Relaxed crystal structures

ZrNb2C3 (Immm), relaxed in r2SCAN:
{"group": "Immm", "cell": {"a": 3.217, "b": 4.556, "c": 9.652}, "sites": [["Zr", "2a", 0, 0, 0], ["Nb", "4i", 0, 0, 0.3347], ["C", "2d", 0.5, 0, 0.5], ["C", "4j", 0.5, 0, 0.1712]]}

Sc8C2N3 (C2/m), relaxed in r2SCAN:
{"group": "C2/m", "cell": {"a": 11.286, "b": 6.529, "c": 5.632, "beta": 109.16}, "sites": [["Sc", "4i", 0.117, 0, 0.7409], ["Sc", "4i", 0.3793, 0, 0.28], ["Sc", "8j", 0.1252, 0.2398, 0.2626], ["C", "4i", 0.2517, 0, 0.5038], ["N", "2a", 0, 0, 0], ["N", "4h", 0, 0.2503, 0.5]]}

Sc8C2N3 (C2/m), relaxed in r2SCAN:
{"group": "C2/m", "cell": {"a": 10.66, "b": 6.584, "c": 5.501, "beta": 90.35}, "sites": [["Sc", "4i", 0.1133, 0, 0.6775], ["Sc", "4i", 0.3818, 0, 0.3452], ["Sc", "8j", 0.1338, 0.2289, 0.1735], ["C", "4i", 0.2766, 0, -0.0073], ["N", "2a", 0, 0, 0], ["N", "4h", 0, 0.2529, 0.5]]}

Sc8C2N3 (C2/m), relaxed in PBEsol:
{"group": "C2/m", "cell": {"a": 10.57, "b": 6.497, "c": 5.484, "beta": 90.28}, "sites": [["Sc", "4i", 0.1125, 0, 0.6782], ["Sc", "4i", 0.3835, 0, 0.3439], ["Sc", "8j", 0.1317, 0.2328, 0.1715], ["C", "4i", 0.2735, 0, 0.001], ["N", "2a", 0, 0, 0], ["N", "4h", 0, 0.2501, 0.5]]}
